Relaxed crystal structures

Nb2SeS2 (P-3m1), relaxed in r2SCAN+rVV10:
{"group": "P-3m1", "cell": {"a": 3.334, "c": 10.197}, "sites": [["Nb", "2d", "1/3", "2/3", 0.1836], ["Se", "1a", 0, 0, 0], ["S", "2c", 0, 0, 0.3326]]}

Nb2SeS2 (C2221), relaxed in r2SCAN+rVV10:
{"group": "C222_1", "cell": {"a": 5.901, "b": 10.108, "c": 12.834}, "sites": [["Nb", "4a", 0.0289, 0, 0], ["Nb", "8c", 0.0242, 0.3357, -0.0011], ["Nb", "4b", 0, 0.332, 0.25], ["S", "8c", 0.3558, 0.0001, 0.1219], ["S", "8c", 0.8587, 0.1664, 0.1188], ["Se", "8c", 0.3623, 0.3335, 0.1334]]}

Nb2SeS2 (P21/m), relaxed in r2SCAN+rVV10:
{"group": "P2_1/m", "cell": {"a": 6.323, "b": 3.432, "c": 9.001, "beta": 103.7}, "sites": [["Nb", "2e", 0.3231, 0.25, 0.0102], ["Nb", "2e", 0.122, 0.25, 0.6303], ["S", "2e", 0.5156, 0.25, 0.8033], ["Se", "2e", 0.9733, 0.25, 0.1598], ["S", "2e", 0.7376, 0.25, 0.5109]]}

Nb2SeS2 (P21/m), relaxed in r2SCAN+rVV10:
{"group": "P2_1/m", "cell": {"a": 6.328, "b": 3.364, "c": 8.953, "beta": 103.34}, "sites": [["Nb", "2e", 0.3144, 0.25, 0.0072], ["Nb", "2e", 0.1197, 0.25, 0.6445], ["S", "2e", 0.5192, 0.25, 0.8056], ["S", "2e", 0.964, 0.25, 0.154], ["Se", "2e", 0.7245, 0.25, 0.5173]]}

Nb2SeS2 (P1), relaxed in r2SCAN+rVV10:
{"group": "P1", "cell": {"a": 5.858, "b": 5.91, "c": 6.732, "alpha": 101.12, "beta": 96.54, "gamma": 120.23}, "sites": [["Nb", "1a", 0, 0, 0], ["Nb", "1a", 0.6685, 0.3396, 0.0013], ["Nb", "1a", 0.3421, 0.6703, 0.0013], ["Nb", "1a", 0.1666, 0.1686, 0.4945], ["S", "1a", 0.7478, 0.7593, 0.2439], ["Se", "1a", 0.0899, 0.442, 0.2663], ["S", "1a", 0.4146, 0.0911, 0.2377], ["S", "1a", 0.5923, 0.5758, 0.7547], ["S", "1a", 0.9226, 0.2451, 0.7619], ["Se", "1a", 0.2499, 0.8962, 0.7312]]}

Nb2SeS2 (P6322), relaxed in r2SCAN+rVV10:
{"group": "P6_322", "cell": {"a": 5.869, "c": 38.509}, "sites": [["Nb", "2a", 0, 0, 0], ["Nb", "4f", "1/3", "2/3", -0.0005], ["Nb", "4f", "2/3", "1/3", 0.0874], ["Nb", "4e", 0, 0, 0.1686], ["Nb", "4f", "1/3", "2/3", 0.1679], ["Nb", "4f", "2/3", "1/3", 0.1693], ["Nb", "2c", "1/3", "2/3", 0.25], ["Se", "12i", 0.3253, -0.0089, 0.0441], ["S", "12i", 0.6688, 0.0017, 0.1282], ["S", "12i", 0.6673, -0.0013, 0.209]]}

Nb2SeS2 (C2/c), relaxed in r2SCAN+rVV10:
{"group": "C2/c", "cell": {"a": 10.166, "b": 5.842, "c": 12.873, "beta": 87.45}, "sites": [["Nb", "4a", 0, 0, 0], ["Nb", "4e", 0, -0.0064, 0.25], ["Nb", "8f", 0.3357, -0.0116, 0.25], ["S", "8f", 0.0064, 0.3256, 0.1277], ["Se", "8f", 0.1767, 0.8214, 0.1165], ["S", "8f", 0.8388, 0.8235, 0.131]]}

Nb2SeS2 (P-1), relaxed in r2SCAN+rVV10:
{"group": "P-1", "cell": {"a": 6.028, "b": 5.991, "c": 7.347, "alpha": 64.57, "beta": 117.47, "gamma": 121.59}, "sites": [["Nb", "1a", 0, 0, 0], ["Nb", "2i", 0.3639, 0.6564, -0.0059], ["Nb", "1h", 0.5, 0.5, 0.5], ["S", "2i", 0.4238, 0.914, 0.2403], ["S", "2i", 0.0859, 0.2644, 0.2294], ["Se", "2i", 0.7874, 0.5829, 0.2831]]}

Nb2SeS2 (Cmcm), relaxed in r2SCAN+rVV10:
{"group": "Cmcm", "cell": {"a": 3.356, "b": 17.665, "c": 13.071}, "sites": [["Nb", "4a", 0, 0, 0], ["Nb", "4c", 0, -0.0059, 0.25], ["Nb", "4c", 0, 0.3127, 0.25], ["Nb", "4c", 0, 0.6544, 0.25], ["S", "8f", 0, 0.102, 0.1294], ["Se", "8f", 0, 0.4274, 0.1216], ["S", "8f", 0, 0.7622, 0.1292]]}

Nb2SeS2 (C2221), no spin, relaxed in r2SCAN+rVV10:
{"group": "C222_1", "cell": {"a": 5.817, "b": 10.147, "c": 12.737}, "sites": [["Nb", "4a", 0.9899, 0, 0], ["Nb", "8c", 0.9797, 0.3344, -0.0016], ["Nb", "4b", 0, 0.345, 0.25], ["S", "8c", 0.3183, -0.0002, 0.1251], ["Se", "8c", 0.8144, 0.1639, 0.1356], ["S", "8c", 0.317, 0.3346, 0.1209]]}

Nb2SeS2 (C2221), relaxed in optB88-vdW:
{"group": "C222_1", "cell": {"a": 5.879, "b": 10.239, "c": 12.864}, "sites": [["Nb", "4a", 0.988, 0, 0], ["Nb", "8c", 0.9782, 0.3342, -0.001], ["Nb", "4b", 0, 0.3463, 0.25], ["S", "8c", 0.3163, 0.0003, 0.1232], ["Se", "8c", 0.812, 0.1631, 0.1352], ["S", "8c", 0.3163, 0.3351, 0.1191]]}

Nb2SeS2 (P21/m), relaxed in optB88-vdW:
{"group": "P2_1/m", "cell": {"a": 6.376, "b": 3.437, "c": 9.053, "beta": 103.86}, "sites": [["Nb", "2e", 0.3226, 0.25, 0.0095], ["Nb", "2e", 0.1218, 0.25, 0.6307], ["S", "2e", 0.5154, 0.25, 0.8027], ["Se", "2e", 0.9753, 0.25, 0.1595], ["S", "2e", 0.7374, 0.25, 0.512]]}

Nb2SeS2 (C2), relaxed in r2SCAN+rVV10:
{"group": "C2", "cell": {"a": 10.152, "b": 5.872, "c": 12.818, "beta": 91.42}, "sites": [["Nb", "2a", 0, 0.008, 0], ["Nb", "4c", 0.3356, 0.0039, -0.0009], ["Nb", "2b", 0, 0.9853, 0.5], ["Nb", "4c", 0.3341, 0.9941, 0.5009], ["Nb", "4c", 0.3391, 0.9766, 0.25], ["S", "4c", 0.0036, 0.3359, 0.1223], ["S", "4c", 0.1701, 0.8373, 0.1187], ["Se", "4c", 0.338, 0.3445, 0.134], ["S", "4c", -0.0026, 0.657, 0.3783], ["Se", "4c", 0.1585, 0.1599, 0.3661], ["S", "4c", 0.3311, 0.6583, 0.3806]]}

Nb2SeS2 (P21/c), relaxed in r2SCAN+rVV10:
{"group": "P2_1/c", "cell": {"a": 5.858, "b": 12.696, "c": 11.597, "beta": 120.04}, "sites": [["Nb", "4e", 0.0288, 0.242, 0.0081], ["Nb", "4e", 0.3151, 0.7456, 0.3277], ["Nb", "4e", 0.3562, 0.244, 0.8382], ["Nb", "4e", 0.3648, 0.003, 0.3617], ["Se", "4e", 0.0174, 0.1108, 0.834], ["Se", "4e", 0.3121, 0.6104, 0.4933], ["S", "4e", 0.0292, 0.132, 0.3451], ["S", "4e", 0.3006, 0.6334, 0.9949], ["S", "4e", 0.348, 0.1279, 0.6649], ["S", "4e", 0.3631, 0.1232, 0.1809]]}

Nb2S3 (Pnnm), relaxed in r2SCAN+rVV10:
{"group": "Pnnm", "cell": {"a": 5.795, "b": 12.602, "c": 9.912}, "sites": [["Nb", "4e", 0, 0, 0.1458], ["Nb", "4g", 0.4866, 0.2586, 0], ["Nb", "8h", 0.0096, 0.7445, 0.1655], ["S", "4g", 0.1756, 0.6196, 0], ["S", "4g", 0.1918, 0.8692, 0], ["S", "8h", 0.175, 0.8791, 0.3266], ["S", "8h", 0.1767, 0.628, 0.3387]]}

Nb2SeS2 (P21/c), relaxed in optB88-vdW:
{"group": "P2_1/c", "cell": {"a": 5.892, "b": 12.776, "c": 11.661, "beta": 120.03}, "sites": [["Nb", "4e", 0.0295, 0.2422, 0.0084], ["Nb", "4e", 0.3144, 0.7459, 0.3274], ["Nb", "4e", 0.3569, 0.2443, 0.8383], ["Nb", "4e", 0.3644, 0.0031, 0.3611], ["Se", "4e", 0.0191, 0.1102, 0.8348], ["Se", "4e", 0.3115, 0.6099, 0.4931], ["S", "4e", 0.0294, 0.132, 0.3451], ["S", "4e", 0.2999, 0.6331, 0.9948], ["S", "4e", 0.3484, 0.1277, 0.6653], ["S", "4e", 0.3638, 0.1231, 0.1808]]}
